Relaxed structures from a DFT study of an ordered monolayer of the silanetriol C11H26O4Si (O-H* + R-Si(OH)3 → O-Si(OH)2R* + H2O, R = 11-hydroxyundecyl) on hydroxylated α-Al2O3(0001), with 15.3 bridging OH per nm²

They can include metastable forms, forms that only their symmetry keeps from distorting, and reference structures, such as a clean host or a free molecule. Many lattices were held, and may come from another functional. Learned potentials proposed many of the starting structures, and made any amorphous part.

A free molecule (11 C, 26 H, 4 O and 1 Si atoms), relaxed in rev-vdW-DF2:
42
pbc="F F F"
O 1.117 -1.44 -6.936
Si 0.139 -0.107 -6.922
O -0.875 -0.042 -8.237
O 1.057 1.261 -7.061
C -0.771 -0.18 -5.303
C 0.138 -0.084 -4.066
C -0.639 -0.113 -2.748
C 0.259 -0.024 -1.514
C -0.515 -0.035 -0.196
C 0.383 0.037 1.039
C -0.392 0.037 2.356
C 0.507 0.094 3.591
C -0.27 0.097 4.908
C 0.636 0.149 6.138
C -0.147 0.153 7.438
O 0.792 0.202 8.526
H 1.839 -1.467 -7.585
H -1.424 -0.816 -8.438
H 0.801 1.891 -7.753
H -1.354 -1.12 -5.266
H -1.513 0.639 -5.291
H 0.732 0.846 -4.117
H 0.865 -0.915 -4.08
H -1.365 0.722 -2.735
H -1.239 -1.041 -2.699
H 0.869 0.897 -1.572
H 0.977 -0.866 -1.524
H -1.225 0.814 -0.182
H -1.134 -0.951 -0.143
H 1.009 0.948 0.983
H 1.087 -0.817 1.029
H -1.025 -0.869 2.407
H -1.088 0.897 2.371
H 1.201 -0.768 3.579
H 1.142 0.998 3.54
H -0.96 0.961 4.92
H -0.907 -0.806 4.956
H 1.321 -0.717 6.142
H 1.269 1.053 6.105
H -0.823 1.03 7.469
H -0.772 -0.759 7.506
H 0.3 0.208 9.365

A free molecule (11 C, 26 H, 4 O and 1 Si atoms), relaxed in rev-vdW-DF2:
42
pbc="F F F"
O 1.476 -1.206 -6.911
Si 0.52 0.142 -6.884
O 1.461 1.501 -6.885
O -0.405 0.298 -8.255
C -0.488 -0.001 -5.329
C 0.346 0.029 -4.037
C -0.507 -0.04 -2.769
C 0.318 -0.011 -1.483
C -0.531 -0.056 -0.213
C 0.296 -0.036 1.072
C -0.552 -0.07 2.344
C 0.278 -0.059 3.628
C -0.57 -0.089 4.9
C 0.265 -0.088 6.182
C -0.593 -0.108 7.441
O 0.176 -0.169 8.651
H 2.229 -1.219 -7.525
H 1.269 2.165 -7.567
H -0.945 -0.456 -8.54
H -1.223 0.825 -5.323
H -1.079 -0.935 -5.372
H 1.062 -0.812 -4.043
H 0.955 0.951 -4.014
H -1.121 -0.96 -2.792
H -1.222 0.805 -2.766
H 0.944 0.902 -1.472
H 1.023 -0.864 -1.483
H -1.231 0.801 -0.211
H -1.162 -0.965 -0.227
H 0.99 -0.897 1.073
H 0.933 0.869 1.082
H -1.242 0.794 2.347
H -1.192 -0.972 2.331
H 0.965 -0.925 3.627
H 0.921 0.842 3.639
H -1.216 -0.987 4.886
H -1.254 0.78 4.903
H 0.912 0.81 6.198
H 0.938 -0.963 6.197
H -1.224 -1.011 7.458
H -1.271 0.769 7.453
H 0.751 0.617 8.688

A free molecule (11 C, 26 H, 4 O and 1 Si atoms), relaxed in rev-vdW-DF2:
42
pbc="F F F"
O 0.78 0.197 8.277
Si -0.181 -0.05 6.956
O -0.904 -1.544 6.97
O -1.279 1.174 7.134
C 0.747 0.015 5.342
C -0.142 -0.066 4.09
C 0.648 0.006 2.781
C -0.235 -0.059 1.536
C 0.548 0.025 0.226
C -0.341 -0.038 -1.017
C 0.435 0.062 -2.33
C -0.459 0.004 -3.568
C 0.312 0.108 -4.884
C -0.593 0.057 -6.114
C 0.182 0.163 -7.415
O -0.76 0.114 -8.5
H 1.485 -0.446 8.447
H -1.471 -1.765 7.727
H -2.008 1.217 6.496
H 1.335 0.951 5.327
H 1.483 -0.811 5.326
H -0.727 -1.003 4.111
H -0.879 0.76 4.102
H 1.239 0.941 2.765
H 1.382 -0.821 2.756
H -0.822 -0.997 1.552
H -0.975 0.764 1.571
H 1.288 -0.796 0.189
H 1.132 0.964 0.21
H -0.919 -0.982 -1.005
H -1.087 0.777 -0.972
H 1.014 1.004 -2.341
H 1.18 -0.755 -2.378
H -1.037 -0.94 -3.558
H -1.206 0.819 -3.518
H 1.055 -0.71 -4.935
H 0.892 1.051 -4.89
H -1.169 -0.885 -6.122
H -1.331 0.878 -6.076
H 0.908 -0.67 -7.491
H 0.752 1.113 -7.438
H -0.273 0.176 -9.34

A slab (7 Al, 11 C, 27 H, 15 O and 1 Si atoms), relaxed in rev-vdW-DF2 with the first 5 atoms held:
61
Lattice="4.4914 -1.5559 0 -0.8983 4.6676 0 0 0 42" pbc="T T F"
Al 0.001 0 1
O 2.917 -0.966 1.137
O 1.299 1.069 1.137
O 3.871 1.453 1.137
Al 0.899 2.593 2.002
Al 2.696 0.521 2.301
O -0.218 1.627 3.305
O 2.302 2.115 3.29
O 0.618 4.045 3.308
Al -0.001 0.003 4.185
Al 0.901 2.595 4.637
O 1.136 0.974 5.5
O 3.852 1.675 5.513
O 2.224 3.571 5.504
Al 2.706 0.504 6.422
Al 0.007 0.004 6.799
O 1.587 -0.44 7.535
H 0.338 2.317 7.486
O 4.141 0.058 7.589
O 2.579 2.076 7.925
H 1.848 -0.498 8.495
H 0.163 1.282 9.173
Si 2.214 2.072 9.541
O 0.9 1.129 9.825
O 1.734 3.66 9.812
H 1.125 3.792 10.563
H 3.94 0.791 10.877
C 3.328 1.692 11.007
H -0.51 4.127 11.121
H 1.692 0.831 12.198
C 2.505 1.572 12.306
H 1.997 2.533 12.527
H 3.815 0.182 13.321
C 3.368 1.18 13.508
H -0.269 3.437 13.595
H 1.697 0.508 14.706
C 2.587 1.159 14.821
H 2.19 2.174 15.026
H 3.794 -0.338 15.814
C 3.405 0.68 16.019
H -0.193 2.879 16.142
H 1.694 0.044 17.177
C 2.602 0.663 17.32
H 2.234 1.686 17.538
H 3.764 -0.881 18.298
C 3.381 0.135 18.524
H -0.213 2.318 18.693
H 1.635 -0.527 19.608
C 2.54 0.083 19.799
H 2.168 1.1 20.038
H 2.771 3.171 20.747
C 3.281 -0.492 21.005
H -0.32 1.682 21.227
H 0.616 3.44 22.014
C 2.396 -0.603 22.247
H 2.005 0.395 22.526
H 2.712 2.506 23.133
C 2.222 3.447 23.438
H 3.91 -0.54 23.81
O 1.326 3.072 24.501
H 0.97 3.886 24.905

A slab (7 Al, 11 C, 27 H, 15 O and 1 Si atoms), relaxed in rev-vdW-DF2 with the first 5 atoms held:
61
Lattice="4.4914 -1.5559 0 -0.8983 4.6676 0 0 0 42" pbc="T T F"
Al 0.001 0 1
O 2.917 -0.966 1.137
O 1.299 1.069 1.137
O 3.871 1.453 1.137
Al 0.899 2.593 2.002
Al 2.695 0.518 2.299
O -0.216 1.626 3.302
O 2.296 2.11 3.306
O 0.612 4.046 3.289
Al 0 0.002 4.179
Al 0.9 2.594 4.64
O 3.084 -1.051 5.496
O 1.109 0.933 5.502
O -0.612 3.239 5.507
Al 2.689 0.54 6.424
Al 3.586 3.111 6.784
O 2.366 2.027 7.522
O 4.087 0.035 7.596
H 0.347 2.234 7.603
O 1.402 -0.426 7.909
H 2.207 1.901 8.495
H 3.771 -0.399 9.094
Si 1.659 -0.33 9.556
O 3.211 -0.756 9.847
O 1.494 1.315 9.827
H 1.956 1.697 10.596
H 4.002 0.944 10.724
C -0.182 3.525 10.956
H 3.42 2.594 11.123
H 1.653 3.129 12.114
C 0.627 3.507 12.271
H 1.654 -0.13 12.659
H -0.147 1.609 12.936
C -0.057 2.641 13.33
H 3.395 1.439 13.48
H 1.727 2.321 14.508
C 0.671 2.611 14.671
H 0.704 3.631 15.101
H 0.015 0.633 15.239
C 0.037 1.651 15.675
H 3.468 0.374 15.833
H 1.818 1.336 16.858
C 0.758 1.609 17.02
H 0.776 2.624 17.462
H -0.79 4.287 17.561
C 0.134 0.631 18.012
H 3.567 -0.651 18.187
H 1.933 0.31 19.162
C 0.873 0.569 19.346
H 0.89 1.575 19.808
H 3.822 1.68 19.846
C -0.622 4.232 20.329
H 2.82 2.951 20.547
H 1.217 3.857 21.402
C 0.171 4.127 21.632
H 1.103 0.443 22.137
H 3.988 0.561 22.07
C -0.392 3.084 22.588
H 3.097 1.831 22.949
O 0.487 2.81 23.695
H 0.574 3.626 24.223

A slab (7 Al, 11 C, 27 H, 15 O and 1 Si atoms), relaxed in rev-vdW-DF2 with the first 5 atoms held:
61
Lattice="4.4914 -1.5559 0 -0.8983 4.6676 0 0 0 42" pbc="T T F"
Al 0.001 0 1
O 2.917 -0.966 1.137
O 1.299 1.069 1.137
O 3.871 1.453 1.137
Al 0.899 2.593 2.002
Al 2.696 0.52 2.3
O -0.216 1.625 3.303
O 2.301 2.114 3.29
O 0.618 4.043 3.306
Al 4.491 -1.555 4.178
Al 0.901 2.594 4.641
O 1.137 0.969 5.502
O 3.849 1.669 5.509
O 2.22 3.576 5.507
Al 2.707 0.511 6.452
Al -0.894 4.665 6.769
O 1.572 -0.422 7.545
H 0.378 2.253 7.545
O 4.143 0.032 7.607
O 2.551 2.038 7.888
H 0.802 4.035 8.503
H -0.007 1.089 9.226
Si 2.552 2.291 9.529
O 1.035 2.977 9.759
O 0.063 0.345 9.883
H 0.883 3.436 10.605
H 3.429 0.285 10.835
C 2.727 1.112 10.985
H 1.719 0.695 11.13
C 3.117 1.88 12.267
H 2.622 2.869 12.313
H -0.289 3.662 12.277
H 3.142 0.069 13.461
C 2.758 1.105 13.538
H 1.654 1.016 13.6
C 3.294 1.747 14.818
H 3.054 2.83 14.814
H -0.091 3.239 14.826
H 2.914 0.029 16.086
C 2.729 1.121 16.093
H 1.627 1.24 16.095
H 3.185 2.828 17.343
C 3.303 1.726 17.374
H -0.096 3.099 17.413
C 2.644 1.189 18.645
H 1.551 1.368 18.588
H 2.765 0.088 18.689
C 3.189 1.818 19.927
H 3.105 2.921 19.853
H -0.219 3.16 20.014
H 1.378 1.513 21.066
C 2.467 1.346 21.19
H 2.592 0.252 21.301
H 2.817 3.155 22.328
C 2.941 2.063 22.455
H -0.467 3.444 22.608
H 1.085 1.725 23.52
C 2.171 1.644 23.704
H 2.382 0.587 23.961
O 2.429 2.503 24.826
H 3.312 2.298 25.184

A slab (21 Al, 22 C, 57 H, 42 O and 2 Si atoms), relaxed in rev-vdW-DF2 with the first 15 atoms held:
144
Lattice="1.7966 12.4468 0 -4.4914 1.5559 0 0 0 42" pbc="T T F"
Al -4.49 1.556 1
Al -0.897 4.668 1
Al -1.796 9.335 1
O -1.574 0.59 1.137
O -3.192 2.625 1.137
O -0.621 3.009 1.137
O -2.472 5.258 1.137
O 0.401 5.737 1.137
O -1.519 7.677 1.137
O 1.121 8.369 1.137
O -0.498 10.404 1.137
O -2.417 12.344 1.137
Al -3.592 4.149 2.002
Al 0.001 7.261 2.002
Al -0.897 11.929 2.002
Al -1.797 2.073 2.302
Al -2.694 6.742 2.295
Al 0.9 9.856 2.303
O -0.223 1.619 3.304
O -2.201 3.661 3.296
O -3.882 5.597 3.29
O -1.112 6.293 3.289
O -3.085 8.337 3.296
O -0.274 8.712 3.295
O -2.01 10.959 3.304
O 0.498 11.453 3.311
O -1.18 13.384 3.307
Al -4.489 1.556 4.197
Al -0.907 4.666 4.159
Al -1.785 9.334 4.171
Al -3.608 4.151 4.64
Al 0.018 7.256 4.633
Al -0.903 11.935 4.654
O -3.419 2.536 5.535
O -0.634 3.21 5.517
O -2.28 5.161 5.463
O 0.238 5.613 5.474
O -1.498 7.895 5.497
O -3.18 9.814 5.512
O -0.665 10.276 5.511
O -2.427 12.573 5.504
O -1.415 0.504 5.55
Al -2.665 6.735 6.43
Al -1.848 2.091 6.493
Al 0.914 9.848 6.457
Al -0.872 4.68 6.721
Al -0.079 0.036 6.808
Al -1.769 9.32 6.752
O -2.08 3.628 7.617
H -2.967 4.073 7.615
O -3.829 5.737 7.599
O -1.28 6.201 7.635
O -2.967 8.227 7.6
O -2.158 10.887 7.631
O 0.619 11.3 7.641
O -3.041 1.142 7.671
H -0.505 6.81 7.654
H -1.404 11.533 7.652
O -0.493 1.529 7.841
O -0.29 8.88 7.805
H -2.751 8.07 8.539
H 0.89 10.998 8.541
H -3.008 1.457 8.597
H -3.777 5.931 8.554
H -1.328 3.648 9.027
H -2.054 10.191 9.099
Si -0.526 1.695 9.515
Si -0.338 8.885 9.481
O -0.855 3.297 9.846
O -1.806 9.557 9.845
H -0.147 12.127 9.778
H 0.244 6.48 9.853
O 0.803 9.971 10.029
O -3.571 2.869 10.167
H -2.715 3.349 10.194
H -2.125 6.299 10.446
C 0.087 12.998 10.404
H -2.662 1.084 10.545
C -0.184 7.293 10.461
H -2.915 11.146 10.493
C -1.425 6.739 11.184
H 0.589 7.513 11.222
H -1.12 11.131 11.639
H -0.356 4.934 11.673
H -1.98 7.547 11.696
H 1.434 11.861 11.678
C 0.537 12.493 11.785
H -2.821 4.491 12.097
C -1.001 5.665 12.193
H -0.966 0.89 12.435
C -0.594 11.688 12.436
C -2.143 4.907 12.868
H -1.336 12.381 12.877
H -0.368 6.142 12.969
H 0.598 9.989 13.022
H -0.954 3.126 13.149
H -1.87 9.397 13.146
H -3.317 2.433 13.544
H -2.761 5.599 13.471
C -0.153 10.665 13.478
C -1.628 3.766 13.75
C -1.323 9.836 14.006
H 0.359 11.168 14.32
C -2.733 2.904 14.36
H -0.222 8.023 14.427
H -2.047 10.502 14.512
H -1 4.187 14.561
H -2.698 7.541 14.688
H -1.492 1.171 14.758
H -3.445 3.55 14.91
C -0.905 8.716 14.956
H -2.061 12.888 15.099
C -2.206 1.819 15.302
C -2.087 7.935 15.526
H -0.312 9.143 15.788
H -1.001 6.096 15.871
C -1.516 13.406 15.911
H -1.628 2.294 16.118
H -3.473 5.631 16.131
H -2.748 8.618 16.092
H -4.052 1.614 16.41
C -1.669 6.779 16.432
H -0.258 11.721 16.432
H -2.686 11.017 16.638
C -1.013 12.369 16.918
C -2.859 5.992 16.98
H -1.773 4.139 17.27
H -1.066 7.169 17.275
H 0.248 2.118 17.448
C -2.143 11.497 17.472
H -3.505 6.675 17.563
H -0.5 12.894 17.746
C -2.444 4.802 17.846
H -0.913 9.769 17.902
H -2.876 12.138 18.001
C -3.638 3.996 18.32
C -1.655 10.404 18.414
H -1.869 5.152 18.722
O -2.694 9.498 18.822
O -3.16 2.838 19.04
H 0.202 3.054 18.969
H 1.091 8.455 19.258
H -1.159 10.854 19.299
H -3.926 2.42 19.473

A slab (21 Al, 22 C, 57 H, 42 O and 2 Si atoms), relaxed in rev-vdW-DF2 with the first 15 atoms held:
144
Lattice="2.6948 7.7793 0 -5.3896 6.2234 0 0 0 42" pbc="T T F"
Al -0.897 4.668 1
Al -5.389 6.224 1
Al -1.796 9.335 1
O -0.621 3.009 1.137
O -2.472 5.258 1.137
O 0.401 5.737 1.137
O -4.091 7.293 1.137
O -1.519 7.677 1.137
O 1.121 8.369 1.137
O -3.37 9.925 1.137
O -0.498 10.404 1.137
O -2.417 12.344 1.137
Al 0.899 2.594 2.002
Al -3.592 4.149 2.002
Al 0.001 7.261 2.002
Al -1.795 2.074 2.298
Al 1.798 5.189 2.298
Al -2.695 6.743 2.3
O -0.212 1.623 3.3
O -2.195 3.668 3.285
O 0.624 4.046 3.295
O -3.881 5.6 3.31
O -1.114 6.292 3.299
O 1.404 6.779 3.294
O -3.09 8.34 3.301
O -0.282 8.71 3.303
O -2.02 10.963 3.307
Al -0.895 4.663 4.161
Al 2.689 7.782 4.19
Al -1.794 9.34 4.185
Al 0.002 7.259 4.64
Al -4.48 8.817 4.641
Al -0.909 11.932 4.641
O -0.621 3.234 5.473
O -2.28 5.139 5.482
O 0.245 5.638 5.502
O -4.258 7.187 5.517
O -1.545 7.897 5.508
O 1.324 8.247 5.491
O -3.183 9.809 5.539
O -0.686 10.301 5.486
O -2.426 12.563 5.557
Al -1.791 2.077 6.396
Al -2.688 6.722 6.434
Al -3.581 11.403 6.487
Al -0.902 4.676 6.734
Al 0.001 0.021 6.809
Al -1.801 9.334 6.788
H -0.569 6.936 7.515
O -0.223 8.869 7.524
O -0.393 1.594 7.618
H 0.33 2.264 7.623
O 0.637 4.219 7.616
O -3.819 5.783 7.619
O -1.268 6.243 7.591
O -2.044 3.578 7.658
O -2.159 10.882 7.71
H -1.399 11.516 7.676
O 1.618 6.727 7.86
O -2.882 8.253 7.852
H -1.682 3.236 8.497
H 0.596 4.581 8.535
H -3.524 5.846 8.546
H 0.109 8.85 8.452
H -1.724 10.105 9.448
Si 1.344 6.791 9.489
Si -2.914 8.259 9.495
H -0.723 5.884 9.64
H 0.048 1.844 9.905
O 0.208 5.633 9.876
O 0.75 8.292 9.9
H 0.636 3.485 10.117
O -2.418 6.743 10.058
O -1.755 9.326 10.061
H -0.159 8.466 10.25
H -1.841 12.054 10.204
C -4.521 8.656 10.344
C -2.59 12.738 10.632
H -4.797 5.946 10.704
H -2.699 6.552 10.973
H -1.317 2.354 11.779
C -4.567 8.522 11.881
H 0.342 6.691 11.957
H -3.268 11.191 11.995
C -3.004 12.262 12.047
H -0.58 3.915 12.155
H -4.463 7.463 12.196
C -0.524 2.833 12.386
H -3.731 9.069 12.357
C 1.2 6.808 12.639
H 1.423 7.889 12.66
H -2.133 12.329 12.728
H -0.255 10.18 13.439
H -1.35 6.27 13.48
C -0.846 2.604 13.863
H -2.48 4.022 13.955
C 0.732 6.348 14.02
H -0.657 1.545 14.129
H 0.816 5.247 14.099
H -0.832 7.848 14.082
C -2.308 2.947 14.16
C -0.725 6.759 14.257
H -0.173 3.203 14.507
H 1.38 6.763 14.816
H -3.338 6.145 14.998
H -2.155 10.117 15.046
H -2.95 7.789 15.519
C -1.285 6.408 15.631
C -0.08 10.401 15.577
H -1.764 11.757 15.567
H -1.115 5.334 15.837
C -2.776 6.722 15.762
H 0.122 9.333 15.791
C -1.566 10.691 15.79
H -2.176 3.199 16.309
H -0.723 6.959 16.411
H 1.263 3.833 16.587
H -2.712 13.843 16.585
H 0.362 1.536 16.903
H 1.612 5.479 17.12
C -3.346 6.422 17.148
C -2.079 10.365 17.194
C -4.839 6.729 17.264
H -3.161 5.363 17.408
H -1.876 9.299 17.421
C -3.576 10.639 17.353
H -2.795 7.016 17.904
H -1.512 10.952 17.944
H -0.749 3.692 18.014
H 0.969 9.28 18.08
H -0.487 5.355 18.581
H 0.606 7.621 18.638
C 0.027 0.378 18.695
C 1.255 4.084 18.738
C -0.258 4.297 18.807
C 1.244 8.506 18.821
H -3.901 9.258 18.994
H -2.479 13.368 19.092
H -4.802 7.293 19.347
H -3.652 10.933 19.511
O -0.83 4.028 20.083
H -1.003 3.062 20.174
O 1.022 9.013 20.157
H 0.064 9.046 20.336

A slab (21 Al, 22 C, 57 H, 42 O and 2 Si atoms), relaxed in rev-vdW-DF2 with the first 15 atoms held:
144
Lattice="1.7966 12.4468 0 -4.4914 1.5559 0 0 0 42" pbc="T T F"
Al -4.49 1.556 1
Al -0.897 4.668 1
Al -1.796 9.335 1
O -1.574 0.59 1.137
O -3.192 2.625 1.137
O -0.621 3.009 1.137
O -2.472 5.258 1.137
O 0.401 5.737 1.137
O -1.519 7.677 1.137
O 1.121 8.369 1.137
O -0.498 10.404 1.137
O -2.417 12.344 1.137
Al -3.592 4.149 2.002
Al 0.001 7.261 2.002
Al -0.897 11.929 2.002
Al -1.795 2.074 2.298
Al -2.694 6.742 2.301
Al 0.9 9.855 2.298
O -0.216 1.626 3.294
O -2.187 3.67 3.299
O -3.868 5.6 3.298
O -1.115 6.289 3.305
O -3.098 8.34 3.307
O -0.28 8.716 3.304
O -2.014 10.956 3.294
O 0.5 11.441 3.298
O -1.184 13.375 3.295
Al -0.003 0.001 4.179
Al -0.89 4.664 4.178
Al -1.797 9.34 4.184
Al -3.581 4.137 4.638
Al -0.001 7.268 4.645
Al -0.902 11.934 4.636
O -3.357 2.495 5.469
O -0.599 3.232 5.512
O -2.294 5.143 5.528
O 0.219 5.607 5.505
O -1.533 7.905 5.484
O -3.18 9.85 5.519
O -0.719 10.314 5.518
O -2.426 12.528 5.52
O 0.426 12.915 5.481
Al -1.77 2.052 6.43
Al -2.692 6.752 6.42
Al 0.847 9.865 6.426
Al -4.451 1.548 6.776
Al -0.881 4.647 6.778
Al -1.826 9.376 6.802
O -2.91 1.128 7.633
O -0.363 1.541 7.628
O -2.09 3.563 7.609
O -1.265 6.254 7.592
H -0.565 6.963 7.583
O -2.974 8.217 7.564
O -0.277 8.835 7.569
O 0.638 11.343 7.607
H -4.05 3.665 7.65
H -0.871 12.624 7.682
O 0.576 4.289 7.873
O -2.182 10.79 7.952
H -1.878 3.189 8.483
H -3.153 8.107 8.515
H -0.113 9.082 8.51
H 0.647 11.148 8.562
H -1.676 5.913 8.947
Si -3.722 5.86 9.53
Si -2.261 10.841 9.599
O -2.121 5.66 9.85
O 0.632 9.708 9.884
H -1.58 13.128 9.94
H -0.054 2.047 10.033
H -1.346 3.247 10.085
O 0.513 5.862 10.149
H -0.444 6.043 10.335
H -0.192 12.125 10.307
C -0.307 3.056 10.405
H -2.678 8.696 10.417
O -1.976 9.395 10.37
C -1.283 12.194 10.451
H 0.018 9.362 10.563
C -0.33 3.076 11.94
C -1.624 12.278 11.959
H -2.66 11.938 12.13
H -3.298 3.118 12.152
H -1.2 2.476 12.262
H -0.524 4.1 12.308
H -1.612 13.337 12.28
H -0.558 10.463 12.481
C -3.595 4.062 12.648
H -2.733 4.745 12.557
C -0.699 11.484 12.883
H 0.303 11.956 12.9
H -0.336 1.578 14.133
C -3.934 3.789 14.112
H -2.229 10.851 14.255
C -1.253 11.369 14.304
H -2.496 2.214 14.488
H 0.237 3.179 14.589
H -1.468 12.379 14.706
H -0.021 9.665 14.807
C -2.86 3.137 14.977
H -1.983 3.803 15.076
C -0.341 10.617 15.275
H 0.586 11.198 15.444
H -4.334 2.175 16.209
C -3.426 2.794 16.354
H -1.924 9.713 16.429
C -1.009 10.306 16.614
H -2.1 1.144 16.798
H -3.778 3.723 16.843
H 0.286 8.642 17.096
H -1.352 11.248 17.087
C -2.486 2.053 17.299
H -1.602 2.676 17.528
C -0.112 9.547 17.592
H 0.771 10.168 17.84
H -2.283 13.487 18.335
C -3.19 1.648 18.594
H -1.655 8.448 18.634
C -0.828 9.141 18.88
H -0.058 12.454 19.012
H -3.582 2.55 19.102
H -1.308 10.032 19.329
H 0.609 7.63 19.48
C -2.313 0.854 19.558
H -1.472 1.484 19.903
C 0.085 8.497 19.923
H 0.874 9.221 20.199
H -2.117 12.119 20.394
C -1.287 12.75 20.758
H -1.185 7.107 21.011
H 0.171 11.189 21.028
C -0.658 8.062 21.189
H -1.744 13.57 21.34
H -1.435 8.81 21.428
C -0.392 11.91 21.648
H -3.388 8.836 22.203
H 0.353 12.556 22.155
C 0.228 7.914 22.424
O -1.149 11.188 22.633
H -2.854 10.895 22.765
O 0.661 9.193 22.912
H -0.546 10.45 22.931
H -0.339 7.424 23.235

A slab (21 Al, 9 H and 36 O atoms), relaxed in rev-vdW-DF2 with the first 15 atoms held:
66
Lattice="2.6948 7.7793 0 -5.3896 6.2234 0 0 0 42" pbc="T T F"
Al -0.897 4.668 1
Al -5.389 6.224 1
Al -1.796 9.335 1
O -0.621 3.009 1.137
O -2.472 5.258 1.137
O 0.401 5.737 1.137
O -4.091 7.293 1.137
O -1.519 7.677 1.137
O 1.121 8.369 1.137
O -3.37 9.925 1.137
O -0.498 10.404 1.137
O -2.417 12.344 1.137
Al 0.899 2.594 2.002
Al -3.592 4.149 2.002
Al 0.001 7.261 2.002
Al -1.796 2.075 2.3
Al 1.797 5.187 2.3
Al -2.694 6.743 2.3
O -0.218 1.623 3.3
O -2.194 3.669 3.297
O 0.617 4.046 3.298
O -3.874 5.602 3.298
O -1.116 6.29 3.3
O 1.399 6.781 3.297
O -3.093 8.336 3.297
O -0.281 8.713 3.298
O -2.014 10.958 3.299
Al -0.897 4.667 4.18
Al -5.388 6.222 4.181
Al -1.795 9.334 4.18
Al 0.895 2.594 4.64
Al -3.595 4.15 4.64
Al -0.002 7.262 4.64
O -0.625 3.233 5.503
O -2.288 5.148 5.507
O 0.216 5.632 5.506
O -4.276 7.187 5.506
O -1.523 7.9 5.503
O 1.304 8.259 5.509
O -3.186 9.815 5.506
O -0.682 10.3 5.505
O -2.421 12.568 5.502
Al -1.794 2.074 6.436
Al -2.693 6.742 6.436
Al -3.591 11.409 6.434
Al -0.92 4.69 6.779
Al 2.672 7.801 6.78
Al -1.819 9.356 6.777
O 0.627 4.195 7.626
O -3.866 5.752 7.625
O -0.274 8.868 7.629
O -0.414 1.552 7.69
H 0.351 2.177 7.712
O -2.055 3.557 7.676
O -1.313 6.219 7.691
O 1.54 6.665 7.675
H -0.548 6.842 7.717
O -2.954 8.224 7.673
O -2.211 10.886 7.691
H -1.446 11.51 7.713
H -1.652 3.265 8.513
H 0.813 4.443 8.545
H -3.685 5.998 8.545
H 1.946 6.366 8.507
H -2.555 7.929 8.511
H -0.108 9.151 8.542
